Relaxed crystal structures

ThAsS (P4/nmm), relaxed in LDA:
{"group": "P4/nmm", "origin": 2, "cell": {"a": 3.952, "c": 8.182}, "sites": [["Th", "2c", 0.25, 0.25, 0.2826], ["As", "2a", 0.75, 0.25, 0], ["S", "2c", 0.25, 0.25, 0.6351]]}

NbBeAs (P4/nmm), relaxed in r2SCAN:
{"group": "P4/nmm", "origin": 2, "cell": {"a": 3.478, "c": 7.771}, "sites": [["Nb", "2c", 0.25, 0.25, 0.2666], ["Be", "2a", 0.75, 0.25, 0], ["As", "2c", 0.25, 0.25, 0.6329]]}

Be2B (P4/nmm), relaxed in r2SCAN:
{"group": "P4/nmm", "origin": 2, "cell": {"a": 2.975, "c": 5.114}, "sites": [["Be", "2c", 0.25, 0.25, 0.6333], ["Be", "2a", 0.75, 0.25, 0], ["B", "2c", 0.25, 0.25, 0.2543]]}

IrBe2 (P4/nmm), relaxed in PBEsol:
{"group": "P4/nmm", "origin": 2, "cell": {"a": 3.244, "c": 5.63}, "sites": [["Be", "2c", 0.25, 0.25, 0.731], ["Be", "2a", 0.75, 0.25, 0], ["Ir", "2c", 0.25, 0.25, 0.3092]]}

LiBeSi (P4/nmm), relaxed in PBEsol:
{"group": "P4/nmm", "origin": 2, "cell": {"a": 3.427, "c": 6.77}, "sites": [["Li", "2c", 0.25, 0.25, 0.6281], ["Be", "2a", 0.75, 0.25, 0], ["Si", "2c", 0.25, 0.25, 0.2271]]}
